Relaxed surfaces of Nb2RuPt (P4/mmm)

Miller indices refer to the conventional cell with roughly a = 4.1 Å, c = 3.8 Å. A slab's termination, or an adsorbate's site, needn't be the most stable one. Unless it was free, the lattice is the bulk crystal's, which may come from another functional.

A (111) slab (8 Nb, 4 Pt and 4 Ru atoms), relaxed in RPBE:
16
Lattice="5.6659 0 0 2.713 4.9742 0 0 0 21.7625" pbc="T T F"
Pt 1.388 0.824 7.397
Nb 4.205 0.819 7.462
Nb 2.733 3.299 7.462
Ru 5.615 3.334 7.529
Ru 3.026 1.797 9.643
Nb 5.85 1.786 9.706
Nb 4.369 4.28 9.706
Pt 7.206 4.278 9.756
Pt 4.366 2.592 12.006
Ru 0.167 0.099 12.12
Nb 3.009 0.11 12.057
Nb 1.537 2.589 12.057
Ru 5.956 3.536 14.234
Nb 4.654 1.076 14.3
Nb 3.173 3.57 14.3
Pt 1.805 1.072 14.366

A (111) slab with CO added as an adsorbate (1 C, 8 Nb, 1 O, 4 Pt and 4 Ru atoms), relaxed in RPBE with the first 8 atoms held:
18
Lattice="5.6659 0 0 2.713 4.9742 0 0 0 21.7625" pbc="T T F"
Pt 1.388 0.824 6.147
Nb 4.205 0.819 6.212
Nb 2.733 3.299 6.212
Ru 5.615 3.334 6.279
Ru 3.026 1.797 8.393
Nb 5.85 1.786 8.456
Nb 4.369 4.28 8.456
Pt 7.206 4.278 8.506
Ru 0.144 0.086 10.837
Nb 2.994 0.106 10.815
Nb 1.527 2.577 10.814
Pt 4.38 2.6 10.76
Nb 4.522 0.991 13.003
Nb 3.036 3.495 13.003
Pt 1.687 1.001 13.089
Ru 5.784 3.434 13.179
C 6.283 3.73 14.973
O 6.55 3.89 16.103
